Relaxed structures: I4mm BaSrTi2O6(100) [perovskite (110)] on F-43m AlP(110)

1 cell of BaSrTi2O6(100) on 2 of AlP(110), with [010] along [001]; the film is strained by −2.0% and −2.5% in the plane and +1.8% along its normal. The learned potential PET-MAD placed the film on the substrate, for up to three pairs of terminations. DFT then relaxed up to 6 Å on each side of the interface, with the rest of the substrate held and the rest of the film rigid, and the same atoms of each slab alone.

The strained slab of I4mm BaSrTi2O6(100) [perovskite (110)] alone (7 Ba, 42 O, 7 Sr and 14 Ti atoms), relaxed in r2SCAN+rVV10:
70
Lattice="0 5.4636 0 -7.7267 0 0 0 0 33.6" pbc="T T F"
O -3.69 0.465 7.188
O -0.172 0.465 7.188
Ba -5.794 4.711 8.002
O -5.794 2.098 8.075
O -1.931 2.284 8.249
Ti -3.844 1.79 8.314
Ti -0.018 1.79 8.314
Sr -1.931 4.727 8.444
O -7.657 3.512 9.644
O -3.932 3.512 9.644
O -7.677 0.77 9.81
O -3.912 0.77 9.81
Ti -7.698 4.673 11.114
Ti -3.889 4.673 11.114
O -1.932 4.776 11.075
Sr -5.793 1.999 11.156
Ba -1.93 2.021 11.156
O -5.795 4.827 11.169
O -7.721 3.395 12.509
O -3.871 3.394 12.507
O -3.837 0.666 12.587
O -0.029 0.666 12.587
Ti -7.716 1.954 13.968
O -5.799 2.038 13.95
Ti -3.85 1.954 13.968
O -1.936 2.072 13.953
Ba -5.791 4.727 13.961
Sr -1.922 4.716 13.966
O -3.863 0.67 15.358
O -0.009 0.668 15.355
O -7.725 3.398 15.388
O -3.875 3.398 15.389
Sr -5.785 1.984 16.804
Ba -1.927 1.995 16.8
Ti -7.714 4.686 16.806
Ti -3.853 4.686 16.806
O -5.799 4.804 16.792
O -1.936 4.769 16.789
O -3.862 0.667 18.227
O -0.012 0.666 18.228
O -3.873 3.4 18.194
O 0 3.402 18.196
Ti -7.716 1.954 19.645
O -5.799 2.038 19.627
Ti -3.85 1.954 19.645
O -1.936 2.072 19.631
Ba -5.791 4.727 19.639
Sr -1.922 4.716 19.643
O -3.863 0.67 21.035
O -0.009 0.668 21.033
O -7.725 3.398 21.065
O -3.875 3.398 21.066
Sr -5.791 2.008 22.423
Ba -1.929 2.011 22.438
O -5.8 4.784 22.432
Ti -3.886 4.669 22.495
Ti -7.7 4.775 22.481
O -1.934 4.755 22.505
O -3.945 0.743 23.747
O -7.634 3.293 23.753
O -7.71 0.52 24.01
O -3.9 3.512 23.99
Ti -3.851 1.752 25.243
O -1.939 2.03 25.224
Ti -0.007 2.257 25.238
Sr -1.925 4.74 25.208
O -5.792 2.013 25.445
Ba -5.804 4.745 25.544
O -3.714 0.459 26.422
O -0.143 3.54 26.432
